Relaxed surfaces of BiTeLa2 (R-3m)

Miller indices refer to the conventional cell with roughly a = 4.6 Å, c = 22.7 Å. A slab's termination, or an adsorbate's site, needn't be the most stable one. Unless it was free, the lattice is the bulk crystal's, which may come from another functional.

A (10-14) slab (5 Bi, 10 La and 5 Te atoms), relaxed in r2SCAN+rVV10:
20
Lattice="4.6405 0 0 0 9.2343 0 0 0 28.7473" pbc="T T F"
Te 2.32 2.305 7.722
Bi 2.32 6.905 7.674
La 0 4.637 8.003
La 0 9.191 7.962
Bi 0 0.007 11.123
La 2.32 2.316 11.089
Te 0 4.623 11.141
La 2.32 6.93 11.07
La 0 0.033 14.367
Bi 2.32 2.332 14.374
La 0 4.631 14.38
Te 2.32 6.949 14.374
Te 0 0.041 17.606
Bi 0 4.657 17.625
La 2.32 2.348 17.659
La 2.32 6.968 17.678
La 0 0.027 20.745
La 0 4.707 20.785
Te 2.32 2.359 21.026
Bi 2.32 6.993 21.074

A (10-17) slab (12 Bi, 24 La and 12 Te atoms), relaxed in r2SCAN+rVV10:
48
Lattice="9.281 0 0 -2.3203 12.0204 0 0 0 30.7262" pbc="T T F"
Te -0.001 6.811 7.818
La 2.183 4.694 8.627
La 7.1 4.687 8.623
Bi 4.637 2.572 8.896
Bi 0.004 2.451 9.003
La 2.362 0.42 9.899
La 6.919 0.438 9.915
Te 6.94 10.204 10.228
Te 2.34 10.18 10.256
La -0.006 7.987 10.85
La 4.645 8.066 11.103
Bi 2.33 5.777 11.592
Bi 6.949 5.771 11.587
La 0.002 3.514 12.246
La 4.638 3.51 12.189
Te 2.324 1.316 12.898
Te 6.957 1.315 12.914
La 2.309 11.113 13.5
La 6.972 11.1 13.461
Bi 0 8.87 14.047
Bi 4.641 8.895 14.137
La 2.31 6.665 14.74
La 6.971 6.657 14.728
Te 4.639 4.441 15.338
Te 0.001 4.445 15.388
La 2.33 2.221 15.986
La 6.95 2.229 15.998
Bi 6.96 12.01 16.589
Bi 4.641 0.016 16.68
La 0.012 9.793 17.227
La 4.629 9.806 17.265
Te 2.317 7.57 17.828
Te 6.964 7.57 17.813
La 0.002 5.375 18.537
La 4.638 5.371 18.48
Bi 2.31 3.108 19.134
Bi 6.972 3.114 19.139
La -0.004 0.82 19.623
La 4.646 0.899 19.876
Te -0.02 10.726 20.471
Te 4.661 10.701 20.498
La 7.003 8.447 20.812
La 2.278 8.466 20.827
Bi 4.636 6.434 21.723
Bi 0.003 6.314 21.83
La 2.457 4.192 22.099
La 6.822 4.198 22.103
Te 4.642 2.074 22.908
